Relaxed point defects in Se6Y4Na3S2Ag (P3m1)

Each is one defect in a periodic cell, named by the atoms that it adds and removes. Nearby atoms may have rearranged, and its site needn't be the most stable one. Unless it was free, the lattice is the bulk crystal's, which may come from another functional.

Se in place of one Na atom (Ag7Na20S14Se43Y28, charge -1), loosely relaxed in r2SCAN:
112
Lattice="2.0521 10.6632 0 10.2606 3.5544 0 4.1043 0 -27.4953" pbc="T T T"
Se 6.16 3.544 -27.364
Se 10.247 3.559 -27.376
Se 8.193 7.089 -27.375
Se 12.303 7.091 -27.395
Se 6.147 10.656 -27.36
Se 10.242 10.655 -27.407
Se 14.363 10.653 -27.419
Y 10.253 8.283 -25.861
Y 14.358 8.286 -25.864
Y 12.306 11.834 -25.875
Y 6.154 1.172 -25.839
Y 8.202 4.729 -25.825
Y 12.305 4.732 -25.833
Y 6.142 8.279 -25.847
Se 8.213 2.35 -24.203
Se 4.099 2.366 -24.205
Se 6.14 5.911 -24.201
Se 10.253 5.92 -24.198
Se 8.204 9.46 -24.208
Se 12.306 9.469 -24.226
Se 14.349 13.012 -24.211
Na 6.146 3.541 -22.408
Na 10.251 3.549 -22.407
Na 8.193 7.099 -22.406
Na 12.3 7.114 -22.414
Na 6.142 10.651 -22.416
Na 10.248 10.654 -22.416
Na 14.345 10.656 -22.414
Se 6.132 1.18 -20.509
Se 4.078 4.737 -20.507
Se 8.186 4.736 -20.507
Se 12.29 4.737 -20.507
Se 6.132 8.291 -20.508
Se 10.237 8.292 -20.505
Se 12.289 11.845 -20.505
Y 4.081 2.365 -18.904
Y 8.182 2.366 -18.904
Y 6.132 5.921 -18.903
Y 10.236 5.92 -18.904
Y 8.182 9.476 -18.902
Y 12.289 9.476 -18.9
Y 14.342 13.03 -18.902
S 6.13 3.551 -17.442
S 10.236 3.552 -17.445
S 4.079 7.107 -17.439
S 8.184 7.105 -17.445
S 12.288 7.104 -17.442
S 6.131 10.662 -17.441
S 10.235 10.661 -17.444
Na 4.069 4.743 -15.684
Na 8.159 4.736 -15.694
Na 12.279 4.748 -15.7
Na 6.128 8.299 -15.698
Na 10.219 8.304 -15.7
Na 8.176 11.857 -15.69
Na 12.264 11.862 -15.703
S 10.19 5.941 -13.95
S 4.066 2.401 -13.926
S 8.15 2.397 -13.923
S 6.107 5.938 -13.916
S 4.059 9.513 -13.947
S 8.163 9.486 -13.942
S 12.262 9.5 -13.949
Y 10.218 3.575 -12.477
Y 8.156 7.132 -12.489
Y 12.231 7.103 -12.497
Y 4.05 7.164 -12.513
Y 6.121 10.72 -12.468
Y 10.216 10.679 -12.488
Y 6.107 3.565 -12.419
Se 1.997 1.204 -10.884
Se 3.955 4.816 -10.95
Se 8.187 4.78 -10.851
Se 6.112 8.356 -10.872
Se 8.195 11.825 -10.894
Se 10.196 8.302 -10.842
Se 12.277 11.87 -10.842
Na 8.157 2.367 -9.039
Na 10.268 5.896 -8.988
Na 6.341 6.267 -9.006
Na 12.28 9.449 -8.98
Na 4.128 9.596 -8.976
Na 8.181 9.592 -8.946
Se 5.076 3.861 -8.61
Se 4.106 7.222 -7.084
Se 1.869 3.471 -7.033
Se 10.282 3.546 -6.995
Se 8.223 7.069 -6.952
Se 10.266 10.599 -6.971
Se 6.206 10.614 -6.944
Se 6.546 3.252 -6.753
Y 4.179 4.614 -5.941
Y 2.094 1.155 -5.44
Y 6.154 8.242 -5.381
Y 10.304 8.274 -5.356
Y 12.327 11.822 -5.425
Y 8.348 4.774 -5.259
Y 8.194 11.629 -5.221
Se 4.114 2.432 -3.876
Se 6.052 5.797 -3.909
Se 2.229 5.851 -3.927
Se 4.121 9.467 -3.765
Se 10.344 5.911 -3.675
Se 10.296 12.952 -3.728
Se 8.22 9.324 -3.629
Ag 10.482 10.465 -2.472
Ag 6.191 10.789 -2.463
Ag 6.208 3.491 -2.408
Ag 10.255 3.495 -2.394
Ag 2.109 3.628 -2.389
Ag 8.03 6.82 -2.427
Ag 4.181 7.135 -2.405

Se in place of one Na atom (Ag7Na20S14Se43Y28, charge -3), loosely relaxed in r2SCAN:
112
Lattice="2.0521 10.6632 0 10.2606 3.5544 0 4.1043 0 -27.4953" pbc="T T T"
Se 12.303 7.088 -27.358
Se 14.367 10.648 -27.36
Se 10.244 10.656 -27.363
Se 6.164 3.54 -27.328
Se 10.249 3.553 -27.34
Se 8.193 7.088 -27.325
Se 6.151 10.649 -27.288
Y 6.158 1.17 -25.807
Y 8.207 4.726 -25.806
Y 12.303 4.731 -25.811
Y 6.146 8.272 -25.807
Y 10.258 8.281 -25.839
Y 14.357 8.279 -25.842
Y 12.31 11.832 -25.848
Se 4.1 2.365 -24.165
Se 8.217 2.351 -24.165
Se 6.146 5.9 -24.161
Se 10.257 5.918 -24.162
Se 8.215 9.458 -24.163
Se 12.31 9.466 -24.188
Se 14.35 13.011 -24.166
Na 6.161 3.544 -22.405
Na 10.261 3.553 -22.408
Na 8.207 7.098 -22.41
Na 12.316 7.113 -22.416
Na 14.362 10.646 -22.412
Na 6.155 10.651 -22.417
Na 10.272 10.655 -22.41
Se 6.166 1.19 -20.534
Se 4.115 4.742 -20.521
Se 8.219 4.742 -20.526
Se 12.327 4.741 -20.528
Se 6.165 8.292 -20.533
Se 10.279 8.298 -20.532
Se 12.326 11.85 -20.524
Y 4.12 2.372 -18.916
Y 8.219 2.372 -18.921
Y 6.17 5.927 -18.911
Y 10.277 5.929 -18.924
Y 8.223 9.48 -18.932
Y 12.328 9.482 -18.911
Y 14.382 13.033 -18.919
S 6.174 3.556 -17.474
S 10.278 3.561 -17.488
S 4.121 7.114 -17.473
S 8.231 7.117 -17.493
S 12.328 7.111 -17.476
S 6.177 10.665 -17.49
S 10.268 10.667 -17.489
Na 4.13 4.76 -15.661
Na 8.249 4.765 -15.692
Na 12.331 4.764 -15.695
Na 6.211 8.343 -15.695
Na 10.254 8.318 -15.689
Na 8.238 11.839 -15.683
Na 12.315 11.887 -15.707
S 4.133 2.345 -14.052
S 6.262 6.008 -14.084
S 12.259 9.552 -14.082
S 8.252 2.395 -14.03
S 10.256 5.955 -14.009
S 8.222 9.502 -13.978
S 4.131 9.572 -14.045
Y 4.124 7.187 -12.66
Y 6.18 3.583 -12.585
Y 12.34 7.146 -12.574
Y 10.286 3.592 -12.514
Y 8.221 7.143 -12.502
Y 6.182 10.727 -12.471
Y 10.278 10.696 -12.513
Se 4.138 4.86 -11.36
Se 2.049 1.218 -10.948
Se 8.216 4.761 -10.907
Se 6.158 8.32 -10.905
Se 10.288 8.317 -10.904
Se 8.254 11.884 -10.945
Se 12.357 11.88 -10.92
Na 6.113 5.879 -8.985
Na 10.295 5.905 -8.977
Na 12.351 9.448 -8.99
Na 10.226 13.004 -8.962
Na 4.17 9.628 -8.901
Na 8.147 9.573 -8.878
Se 4.088 3.937 -8.591
Se 4.069 7.285 -7.006
Se 10.256 3.503 -6.933
Se 8.124 7.061 -6.928
Se 6.157 10.644 -6.873
Se 10.249 10.564 -6.944
Se 6.56 3.324 -6.801
Se 11.861 6.889 -6.808
Y 4.078 4.56 -6.034
Y 12.285 11.8 -5.365
Y 2.002 1.126 -5.296
Y 6.114 8.256 -5.346
Y 8.215 11.779 -5.291
Y 8.236 4.702 -5.228
Y 10.169 8.252 -5.248
Se 2.152 5.812 -3.873
Se 5.984 5.802 -3.861
Se 4.09 2.446 -3.838
Se 4.074 9.414 -3.646
Se 8.135 9.415 -3.585
Se 10.281 12.906 -3.578
Se 10.225 5.884 -3.531
Ag 2.056 3.545 -2.387
Ag 6.17 3.518 -2.406
Ag 7.922 6.911 -2.429
Ag 4.056 7.038 -2.377
Ag 10.43 10.406 -2.436
Ag 6.102 10.828 -2.448
Ag 10.236 3.486 -2.335

Se in place of one Na atom (Ag7Na20S14Se43Y28, charge +2, atomic moments summing to 0.7 μB), loosely relaxed in r2SCAN:
112
Lattice="2.0521 10.6632 0 10.2606 3.5544 0 4.1043 0 -27.4953" pbc="T T T"
Se 10.312 10.563 -27.456
Se 10.338 3.493 -27.37
Se 8.333 7.027 -27.428
Se 12.474 7.054 -27.377
Se 6.226 10.633 -27.379
Se 14.437 10.801 -27.397
Se 6.184 3.494 -27.338
Y 14.452 8.476 -25.992
Y 6.265 1.09 -25.893
Y 12.353 4.704 -25.909
Y 6.362 8.25 -25.9
Y 10.386 8.187 -25.886
Y 12.22 11.766 -25.942
Y 8.274 4.69 -25.84
Se 8.367 9.392 -24.257
Se 12.42 9.464 -24.258
Se 8.278 2.313 -24.223
Se 6.197 5.885 -24.243
Se 10.356 5.869 -24.216
Se 4.166 2.09 -23.997
Se 14.652 13.102 -24.015
Se 6.028 10.748 -22.562
Na 8.213 7.109 -22.37
Na 10.265 10.649 -22.359
Na 6.192 3.589 -22.338
Na 10.215 3.582 -22.318
Na 12.25 7.156 -22.316
Na 14.361 10.617 -22.327
Se 6.021 1.189 -20.592
Se 6.086 8.394 -20.58
Se 4.044 4.764 -20.516
Se 8.146 4.782 -20.52
Se 12.216 4.794 -20.488
Se 10.195 8.328 -20.508
Se 12.255 11.881 -20.526
Y 4.029 2.407 -18.867
Y 8.17 2.412 -18.906
Y 6.086 5.937 -18.9
Y 10.153 5.991 -18.852
Y 8.142 9.515 -18.894
Y 12.245 9.516 -18.893
Y 14.29 13.064 -18.873
S 6.104 3.581 -17.478
S 10.183 3.588 -17.459
S 4.058 7.14 -17.468
S 8.109 7.154 -17.456
S 10.183 10.718 -17.476
S 12.242 7.146 -17.444
S 6.092 10.693 -17.449
Na 4.066 4.762 -15.653
Na 8.172 11.861 -15.653
Na 12.271 11.874 -15.653
Na 8.162 4.751 -15.647
Na 12.279 4.762 -15.645
Na 6.115 8.317 -15.648
Na 10.22 8.328 -15.649
S 4.086 2.382 -13.889
S 8.189 2.379 -13.884
S 6.139 5.932 -13.884
S 10.242 5.937 -13.886
S 4.086 9.492 -13.886
S 8.192 9.491 -13.884
S 12.291 9.49 -13.888
Y 6.138 3.562 -12.433
Y 10.249 3.563 -12.435
Y 4.09 7.12 -12.437
Y 8.194 7.12 -12.435
Y 12.301 7.117 -12.435
Y 6.143 10.674 -12.436
Y 10.246 10.673 -12.431
Se 2.046 1.191 -10.806
Se 4.091 4.748 -10.807
Se 8.199 4.745 -10.807
Se 6.147 8.301 -10.806
Se 10.252 8.298 -10.809
Se 8.198 11.853 -10.805
Se 12.304 11.854 -10.803
Na 4.107 2.377 -8.996
Na 6.154 5.924 -8.997
Na 10.265 5.923 -9
Na 4.11 9.483 -8.997
Na 8.209 9.48 -8.994
Na 12.307 9.479 -8.996
Na 10.26 13.032 -8.996
Se 6.166 3.547 -7.032
Se 10.276 3.548 -7.04
Se 2.069 3.551 -7.039
Se 4.116 7.105 -7.03
Se 8.217 7.105 -7.043
Se 6.172 10.659 -7.027
Se 10.268 10.661 -7.031
Y 2.065 1.181 -5.457
Y 4.122 4.737 -5.456
Y 8.226 4.734 -5.467
Y 10.275 8.283 -5.467
Y 12.322 11.84 -5.456
Y 6.172 8.286 -5.448
Y 8.221 11.842 -5.443
Se 4.115 2.379 -3.796
Se 2.062 5.902 -3.802
Se 6.184 5.91 -3.804
Se 10.278 5.914 -3.812
Se 4.111 9.47 -3.809
Se 8.237 9.46 -3.794
Se 10.278 13.034 -3.808
Ag 4.109 7.095 -2.485
Ag 6.169 10.667 -2.518
Ag 10.286 10.671 -2.466
Ag 2.041 3.535 -2.402
Ag 6.175 3.543 -2.435
Ag 10.272 3.552 -2.441
Ag 8.224 7.085 -2.437

Se in place of one Na atom (Ag7Na20S14Se43Y28, charge -2, atomic moments summing to 0.7 μB), relaxed in r2SCAN:
112
Lattice="2.0521 10.6632 0 10.2606 3.5544 0 4.1043 0 -27.4953" pbc="T T T"
Se 10.251 3.553 -27.366
Se 8.196 7.087 -27.359
Se 12.307 7.087 -27.382
Se 14.37 10.643 -27.39
Se 10.244 10.653 -27.395
Se 6.161 3.536 -27.344
Se 6.155 10.65 -27.322
Y 10.258 8.281 -25.86
Y 14.359 8.279 -25.852
Y 12.31 11.828 -25.871
Y 6.161 1.167 -25.824
Y 8.206 4.725 -25.825
Y 12.306 4.73 -25.829
Y 6.148 8.269 -25.831
Se 4.102 2.362 -24.185
Se 8.22 2.351 -24.189
Se 6.147 5.901 -24.183
Se 10.255 5.918 -24.186
Se 8.213 9.454 -24.191
Se 12.308 9.465 -24.212
Se 14.35 13.011 -24.196
Na 6.154 3.544 -22.405
Na 10.254 3.555 -22.406
Na 8.197 7.102 -22.408
Na 12.302 7.117 -22.416
Na 6.146 10.654 -22.415
Na 10.255 10.659 -22.417
Na 14.349 10.659 -22.416
Se 6.134 1.199 -20.523
Se 4.081 4.756 -20.518
Se 8.186 4.755 -20.521
Se 12.293 4.755 -20.52
Se 6.131 8.306 -20.519
Se 10.243 8.31 -20.518
Se 12.29 11.859 -20.517
Y 4.082 2.386 -18.911
Y 8.184 2.389 -18.913
Y 6.133 5.937 -18.909
Y 10.236 5.937 -18.913
Y 8.184 9.495 -18.918
Y 12.293 9.495 -18.904
Y 14.34 13.05 -18.911
S 6.131 3.57 -17.458
S 10.236 3.575 -17.461
S 4.084 7.13 -17.457
S 8.184 7.13 -17.468
S 12.286 7.123 -17.46
S 6.135 10.679 -17.463
S 10.23 10.684 -17.47
Na 4.061 4.775 -15.676
Na 8.153 4.773 -15.685
Na 12.276 4.774 -15.693
Na 6.13 8.337 -15.686
Na 10.199 8.336 -15.698
Na 8.172 11.882 -15.678
Na 12.251 11.905 -15.698
S 4.06 2.406 -13.979
S 8.149 2.431 -13.959
S 6.126 5.983 -13.976
S 10.167 5.966 -13.988
S 8.149 9.517 -13.961
S 4.047 9.568 -13.99
S 12.209 9.558 -14.027
Y 12.226 7.147 -12.554
Y 4.032 7.199 -12.58
Y 6.083 3.604 -12.46
Y 10.21 3.609 -12.485
Y 8.148 7.163 -12.495
Y 6.107 10.744 -12.469
Y 10.203 10.716 -12.498
Se 3.946 4.873 -11.142
Se 1.986 1.241 -10.909
Se 8.165 4.801 -10.874
Se 10.205 8.328 -10.863
Se 6.096 8.361 -10.881
Se 8.175 11.868 -10.914
Se 12.275 11.896 -10.87
Na 8.114 2.392 -9.032
Na 10.25 5.891 -8.966
Na 6.263 6.176 -9.007
Na 12.379 9.357 -8.96
Na 4.141 9.61 -8.945
Na 8.185 9.608 -8.934
Se 4.81 3.859 -8.591
Se 4.117 7.219 -7.05
Se 1.828 3.408 -6.983
Se 10.299 3.505 -6.968
Se 10.292 10.557 -6.958
Se 8.213 7.015 -6.938
Se 6.235 10.599 -6.909
Se 6.63 3.217 -6.713
Y 4.218 4.554 -5.977
Y 2.098 1.115 -5.412
Y 6.179 8.221 -5.374
Y 12.335 11.786 -5.402
Y 10.278 8.228 -5.338
Y 8.325 4.681 -5.21
Y 8.263 11.663 -5.205
Se 4.133 2.402 -3.852
Se 2.234 5.794 -3.928
Se 6.052 5.777 -3.875
Se 4.145 9.418 -3.734
Se 10.358 5.87 -3.638
Se 8.228 9.304 -3.608
Se 10.363 12.874 -3.588
Ag 6.203 10.751 -2.469
Ag 6.235 3.464 -2.42
Ag 10.327 3.479 -2.359
Ag 2.122 3.589 -2.38
Ag 8.059 6.787 -2.429
Ag 4.113 7.068 -2.402
Ag 10.507 10.355 -2.443

Se in place of one Ag atom (Ag6Na21S14Se43Y28, charge +1, atomic moments summing to 1.4 μB), loosely relaxed in r2SCAN:
112
Lattice="2.0521 10.6632 0 10.2606 3.5544 0 4.1043 0 -27.4953" pbc="T T T"
Se 6.162 3.548 -27.414
Se 10.266 3.533 -27.408
Se 8.192 7.034 -27.433
Se 12.347 7.06 -27.433
Se 6.185 10.657 -27.433
Se 14.34 10.654 -27.438
Y 12.323 4.679 -25.869
Y 6.151 8.277 -25.896
Y 14.388 8.315 -25.871
Y 6.06 1.217 -25.798
Y 8.21 4.66 -25.828
Y 12.397 11.868 -25.805
Y 10.266 8.141 -25.732
Se 8.24 9.468 -24.293
Se 12.282 9.467 -24.279
Se 8.211 2.315 -24.235
Se 6.171 5.926 -24.247
Se 10.272 5.857 -24.198
Se 14.328 5.938 -24.221
Se 14.401 13.021 -24.213
Na 10.253 3.535 -22.313
Na 6.156 3.573 -22.341
Na 8.19 7.11 -22.33
Na 12.306 7.122 -22.315
Na 6.156 10.685 -22.323
Na 10.26 10.665 -22.336
Na 14.372 10.66 -22.336
Se 6.155 1.211 -20.506
Se 4.096 4.762 -20.503
Se 8.201 4.758 -20.504
Se 12.304 4.76 -20.499
Se 6.148 8.318 -20.503
Se 10.254 8.315 -20.503
Se 12.308 11.863 -20.503
Y 4.1 2.39 -18.878
Y 8.207 2.389 -18.877
Y 6.151 5.943 -18.875
Y 10.253 5.943 -18.874
Y 8.204 9.504 -18.876
Y 12.309 9.503 -18.875
Y 14.356 13.054 -18.875
S 6.155 3.572 -17.433
S 10.256 3.574 -17.431
S 4.103 7.131 -17.432
S 8.202 7.133 -17.431
S 12.31 7.133 -17.435
S 6.151 10.684 -17.43
S 10.26 10.685 -17.43
Na 4.105 4.756 -15.666
Na 8.204 4.758 -15.664
Na 12.306 4.759 -15.664
Na 6.154 8.313 -15.661
Na 10.26 8.315 -15.665
Na 8.21 11.862 -15.663
Na 12.314 11.871 -15.663
S 4.104 2.382 -13.889
S 8.21 2.382 -13.888
S 6.16 5.934 -13.886
S 10.26 5.937 -13.889
S 4.106 9.496 -13.886
S 8.21 9.49 -13.887
S 12.314 9.49 -13.886
Y 6.158 3.564 -12.443
Y 10.263 3.568 -12.444
Y 4.109 7.123 -12.445
Y 8.212 7.122 -12.443
Y 12.313 7.119 -12.443
Y 6.161 10.674 -12.442
Y 10.261 10.675 -12.442
Se 2.057 1.193 -10.816
Se 8.211 4.75 -10.816
Se 4.105 4.75 -10.818
Se 6.163 8.302 -10.813
Se 10.265 8.304 -10.818
Se 8.211 11.859 -10.815
Se 12.315 11.857 -10.815
Na 4.104 2.389 -9.001
Na 6.156 5.931 -8.993
Na 10.267 5.934 -8.999
Na 4.107 9.482 -8.998
Na 8.22 9.492 -8.998
Na 12.314 9.486 -8.988
Na 10.266 13.042 -8.998
Se 2.048 3.583 -7.064
Se 6.161 3.584 -7.065
Se 10.251 3.575 -7.072
Se 4.098 7.109 -7.07
Se 8.219 7.119 -7.073
Se 6.159 10.684 -7.118
Se 10.271 10.683 -7.069
Y 2.071 1.203 -5.502
Y 4.105 4.732 -5.455
Y 8.212 4.757 -5.475
Y 6.149 8.319 -5.517
Y 10.249 8.328 -5.471
Y 8.203 11.862 -5.498
Y 12.327 11.868 -5.475
Se 4.111 2.353 -3.878
Se 4.117 9.508 -3.903
Se 8.194 9.505 -3.895
Se 2.05 5.933 -3.811
Se 6.163 5.946 -3.82
Se 10.275 5.942 -3.836
Se 10.264 13.055 -3.837
Ag 2.129 3.526 -2.487
Ag 6.087 3.539 -2.483
Ag 10.312 3.53 -2.508
Ag 4.073 7.198 -2.515
Ag 8.255 7.192 -2.517
Ag 10.199 10.657 -2.511
Se 6.131 9.12 -1.033
Se 6.143 11.28 -0.29

Se in place of one Y atom (Ag7Na21S14Se43Y27, charge +1), loosely relaxed in r2SCAN:
112
Lattice="2.0521 10.6632 0 10.2606 3.5544 0 4.1043 0 -27.4953" pbc="T T T"
Se 6.139 3.38 -27.355
Se 10.296 3.549 -27.419
Se 8.177 7.064 -27.408
Se 12.284 7.139 -27.407
Se 10.103 10.727 -27.364
Se 14.36 10.66 -27.422
Se 4.229 0.074 -27.349
Se 6.144 1.168 -25.952
Y 8.212 4.705 -25.862
Y 12.306 11.849 -25.859
Y 12.309 4.758 -25.844
Y 6.153 8.268 -25.84
Y 10.223 8.274 -25.847
Y 14.34 8.287 -25.841
Se 4.204 2.312 -24.316
Se 8.098 2.286 -24.331
Se 8.192 9.596 -24.319
Se 6.164 5.925 -24.239
Se 10.24 5.904 -24.214
Se 12.297 9.453 -24.238
Se 14.336 13.029 -24.241
Na 6.157 3.53 -22.385
Na 6.148 10.666 -22.379
Na 10.239 10.663 -22.376
Na 14.357 10.653 -22.365
Na 10.26 3.542 -22.342
Na 8.19 7.071 -22.33
Na 12.283 7.116 -22.34
Se 6.148 1.182 -20.505
Se 4.097 4.73 -20.516
Se 8.201 4.726 -20.512
Se 12.307 4.738 -20.515
Se 6.15 8.295 -20.513
Se 10.248 8.29 -20.516
Se 12.301 11.844 -20.513
Y 4.099 2.365 -18.887
Y 8.202 2.359 -18.885
Y 6.147 5.918 -18.893
Y 10.254 5.919 -18.887
Y 8.205 9.475 -18.886
Y 12.305 9.474 -18.895
Y 14.354 13.027 -18.892
S 10.255 3.55 -17.431
S 6.152 3.552 -17.43
S 4.097 7.102 -17.436
S 8.201 7.1 -17.432
S 12.307 7.107 -17.433
S 6.148 10.653 -17.433
S 10.261 10.655 -17.427
Na 4.101 4.734 -15.675
Na 8.201 4.739 -15.675
Na 12.314 4.734 -15.682
Na 6.156 8.289 -15.679
Na 10.261 8.291 -15.677
Na 8.206 11.846 -15.681
Na 12.308 11.847 -15.674
S 4.103 2.367 -13.865
S 8.205 2.368 -13.863
S 6.156 5.924 -13.862
S 10.261 5.924 -13.864
S 4.105 9.481 -13.865
S 8.207 9.48 -13.865
S 12.311 9.476 -13.863
Y 6.155 3.553 -12.431
Y 10.262 3.553 -12.432
Y 4.104 7.11 -12.433
Y 8.211 7.109 -12.431
Y 12.313 7.106 -12.429
Y 6.157 10.662 -12.43
Y 10.261 10.662 -12.429
Se 2.055 1.18 -10.787
Se 4.105 4.739 -10.788
Se 8.21 4.735 -10.787
Se 6.157 8.291 -10.786
Se 10.262 8.292 -10.789
Se 8.21 11.846 -10.788
Se 12.315 11.847 -10.786
Na 4.104 2.372 -8.991
Na 6.159 5.922 -8.99
Na 10.262 5.921 -8.993
Na 4.109 9.479 -8.987
Na 8.208 9.48 -8.989
Na 12.309 9.476 -8.992
Na 10.265 13.025 -8.987
Se 6.158 3.548 -7.033
Se 10.257 3.542 -7.04
Se 2.04 3.562 -7.037
Se 4.096 7.107 -7.037
Se 8.212 7.114 -7.034
Se 6.17 10.67 -7.035
Se 10.257 10.658 -7.011
Y 2.049 1.182 -5.479
Y 4.105 4.738 -5.466
Y 8.21 4.737 -5.464
Y 6.153 8.292 -5.462
Y 10.253 8.293 -5.43
Y 12.314 11.837 -5.439
Y 8.218 11.854 -5.431
Se 4.097 2.37 -3.831
Se 2.061 5.886 -3.79
Se 6.159 5.92 -3.831
Se 10.262 5.915 -3.827
Se 4.106 9.476 -3.827
Se 8.178 9.49 -3.786
Se 10.294 13.052 -3.791
Ag 6.141 3.547 -2.465
Ag 4.12 7.113 -2.453
Ag 8.216 7.091 -2.454
Ag 10.268 10.662 -2.478
Ag 2.049 3.487 -2.397
Ag 10.332 3.587 -2.391
Ag 6.09 10.705 -2.41

Se in place of one Y atom (Ag7Na21S14Se43Y27, charge -1), loosely relaxed in r2SCAN:
112
Lattice="2.0521 10.6632 0 10.2606 3.5544 0 4.1043 0 -27.4953" pbc="T T T"
Se 4.096 0.013 -27.396
Se 6.148 3.564 -27.392
Se 10.254 3.566 -27.399
Se 8.201 7.119 -27.397
Se 12.306 7.119 -27.396
Se 10.252 10.677 -27.395
Se 14.358 10.674 -27.396
Y 6.15 1.195 -25.845
Y 8.204 4.749 -25.847
Y 12.307 4.749 -25.847
Y 6.152 8.305 -25.848
Y 10.255 8.304 -25.847
Y 14.358 8.304 -25.844
Y 12.308 11.859 -25.845
Se 4.099 2.378 -24.221
Se 8.203 2.381 -24.222
Se 6.154 5.936 -24.222
Se 10.258 5.934 -24.221
Se 8.204 9.49 -24.221
Se 12.307 9.49 -24.218
Se 14.365 13.044 -24.223
Na 6.152 3.579 -22.374
Na 10.264 3.583 -22.377
Na 8.205 7.136 -22.381
Na 12.305 7.138 -22.378
Na 6.153 10.695 -22.372
Na 10.249 10.696 -22.376
Na 14.367 10.696 -22.377
Se 6.147 1.235 -20.494
Se 4.099 4.793 -20.509
Se 8.213 4.786 -20.513
Se 12.316 4.795 -20.497
Se 10.249 8.345 -20.516
Se 6.153 8.352 -20.505
Se 12.306 11.903 -20.509
Y 4.106 2.44 -18.865
Y 8.204 2.419 -18.876
Y 6.162 5.975 -18.899
Y 10.259 5.979 -18.883
Y 8.209 9.526 -18.88
Y 12.297 9.531 -18.9
Y 14.357 13.092 -18.89
S 6.174 3.623 -17.454
S 4.104 7.183 -17.462
S 12.294 7.176 -17.456
S 10.263 3.607 -17.429
S 8.203 7.157 -17.432
S 6.154 10.712 -17.43
S 10.252 10.706 -17.432
Na 8.213 4.801 -15.665
Na 4.103 4.996 -15.737
Na 10.245 8.31 -15.659
Na 12.315 11.887 -15.657
Na 6.172 8.4 -15.561
Na 8.069 11.884 -15.558
Na 12.437 4.765 -15.549
S 4.1 2.861 -14.175
S 8.184 2.354 -13.908
S 10.239 5.911 -13.861
S 6.193 6.017 -13.861
S 12.299 9.575 -13.873
S 4.086 9.435 -13.842
S 8.214 9.438 -13.795
Y 6.079 3.596 -12.582
Y 12.371 7.151 -12.591
Y 10.268 3.503 -12.508
Y 10.237 10.63 -12.478
Y 8.177 7.113 -12.327
Y 4.175 7.16 -12.342
Se 6.173 10.754 -12.241
Se 2.215 1.122 -10.956
Se 8.019 11.79 -10.931
Se 8.249 4.589 -10.806
Se 4.069 4.653 -10.821
Se 10.314 8.267 -10.784
Se 12.27 11.833 -10.769
Se 6.175 7.835 -10.494
Na 4.212 9.398 -9.115
Na 8.135 9.381 -9.09
Na 4.061 2.351 -9.015
Na 6.162 5.596 -8.957
Na 10.205 5.908 -9.021
Na 12.344 9.447 -9.045
Na 10.352 13.004 -8.944
Se 2.056 3.506 -7.044
Se 6.166 3.472 -7.012
Se 10.277 3.518 -7.044
Se 4.094 7.044 -7.023
Se 8.223 7.043 -7.02
Se 6.165 10.622 -7.044
Se 10.256 10.616 -7.046
Y 2.065 1.137 -5.455
Y 6.158 8.236 -5.481
Y 10.262 8.243 -5.458
Y 12.32 11.798 -5.463
Y 4.104 4.692 -5.445
Y 8.225 4.693 -5.435
Y 8.216 11.779 -5.435
Se 4.115 2.322 -3.818
Se 2.052 5.875 -3.822
Se 6.161 5.877 -3.826
Se 10.283 5.874 -3.817
Se 4.116 9.428 -3.83
Se 8.208 9.412 -3.821
Se 10.274 12.979 -3.818
Ag 2.077 3.513 -2.424
Ag 6.177 3.508 -2.433
Ag 10.28 3.496 -2.429
Ag 8.226 7.031 -2.428
Ag 4.104 7.053 -2.432
Ag 6.163 10.62 -2.428
Ag 10.249 10.605 -2.43
